Relaxed surfaces of Ta2ZnC (P63/mmc)

Miller indices refer to the conventional cell with roughly a = 3.1 Å, c = 13.7 Å. A slab's termination, or an adsorbate's site, needn't be the most stable one. Unless it was free, the lattice is the bulk crystal's, which may come from another functional.

A (0001) slab (2 C, 4 Ta and 2 Zn atoms), relaxed in RPBE with the first 4 atoms held:
8
Lattice="3.135 0 0 -1.5675 2.715 0 0 0 26.5155" pbc="T T F"
Ta 0 1.81 6.215
C 0 0 7.42
Ta 1.568 0.905 8.646
Zn 0 1.81 10.886
Ta 1.568 0.905 13.122
C 0 0 14.344
Ta 0 1.81 15.572
Zn 1.568 0.905 17.757

A (0001) slab with H added as an adsorbate (8 C, 1 H, 16 Ta and 8 Zn atoms), relaxed in RPBE with the first 16 atoms held:
33
Lattice="6.27 0 0 -3.135 5.43 0 0 0 26.5155" pbc="T T F"
Zn 1.568 0.905 6.252
Zn 4.703 0.905 6.252
Zn 0 3.62 6.252
Zn 3.135 3.62 6.252
Ta 0 1.81 8.437
Ta 3.135 1.81 8.437
Ta -1.568 4.525 8.437
Ta 1.568 4.525 8.437
C 0 0 9.665
C 3.135 0 9.665
C -1.568 2.715 9.665
C 1.568 2.715 9.665
Ta 1.568 0.905 10.886
Ta 4.703 0.905 10.886
Ta 0 3.62 10.886
Ta 3.135 3.62 10.886
Zn -0.001 1.81 13.124
Zn 3.136 1.81 13.124
Zn -1.568 4.525 13.115
Zn 1.568 4.526 13.124
Ta 1.568 0.901 15.371
Ta 4.703 0.905 15.362
Ta -0.003 3.622 15.371
Ta 3.138 3.622 15.371
C 1.568 2.715 16.548
C 3.137 0.001 16.597
C 6.268 0.001 16.597
C 4.703 2.712 16.597
Ta 0.017 1.82 17.787
Ta 3.119 1.82 17.787
Ta -1.568 4.525 17.801
Ta 1.568 4.506 17.787
H 4.703 0.905 18.779

A (0001) slab with H added as an adsorbate (8 C, 1 H, 16 Ta and 8 Zn atoms), relaxed in RPBE with the first 16 atoms held:
33
Lattice="6.27 0 0 -3.135 5.43 0 0 0 26.5155" pbc="T T F"
Zn 1.568 0.905 6.252
Zn 4.703 0.905 6.252
Zn 0 3.62 6.252
Zn 3.135 3.62 6.252
Ta 0 1.81 8.437
Ta 3.135 1.81 8.437
Ta -1.568 4.525 8.437
Ta 1.568 4.525 8.437
C 0 0 9.665
C 3.135 0 9.665
C -1.568 2.715 9.665
C 1.568 2.715 9.665
Ta 1.568 0.905 10.886
Ta 4.703 0.905 10.886
Ta 0 3.62 10.886
Ta 3.135 3.62 10.886
Zn 0 1.796 13.122
Zn 3.135 1.81 13.114
Zn -1.579 4.532 13.122
Zn 1.579 4.532 13.122
Ta 1.574 0.909 15.359
Ta 4.696 0.909 15.359
Ta 0 3.62 15.372
Ta 3.135 3.612 15.359
C 0 0 16.535
C -1.567 2.715 16.598
C 1.567 2.715 16.598
C 0 5.429 16.598
Ta 0 1.784 17.807
Ta 3.135 1.81 17.783
Ta -1.59 4.538 17.807
Ta 1.59 4.538 17.807
H 0 0 18.948

A (0001) slab with N added as an adsorbate (8 C, 1 N, 16 Ta and 8 Zn atoms), relaxed in RPBE with the first 16 atoms held:
33
Lattice="6.27 0 0 -3.135 5.43 0 0 0 26.5155" pbc="T T F"
Zn 1.568 0.905 6.252
Zn 4.703 0.905 6.252
Zn 0 3.62 6.252
Zn 3.135 3.62 6.252
Ta 0 1.81 8.437
Ta 3.135 1.81 8.437
Ta -1.568 4.525 8.437
Ta 1.568 4.525 8.437
C 0 0 9.665
C 3.135 0 9.665
C -1.568 2.715 9.665
C 1.568 2.715 9.665
Ta 1.568 0.905 10.886
Ta 4.703 0.905 10.886
Ta 0 3.62 10.886
Ta 3.135 3.62 10.886
Zn 0 1.799 13.121
Zn 3.135 1.81 13.119
Zn -1.578 4.531 13.121
Zn 1.577 4.531 13.121
Ta 1.558 0.901 15.362
Ta 4.709 0.901 15.362
Ta -0.001 3.621 15.359
Ta 3.133 3.63 15.362
C 6.268 0.001 16.543
C -1.561 2.721 16.575
C 1.557 2.721 16.575
C -0.002 5.421 16.575
Ta 3.133 1.811 17.704
Ta -0.003 1.873 17.863
Ta -1.517 4.496 17.862
Ta 1.511 4.496 17.863
N -0.001 3.62 18.941
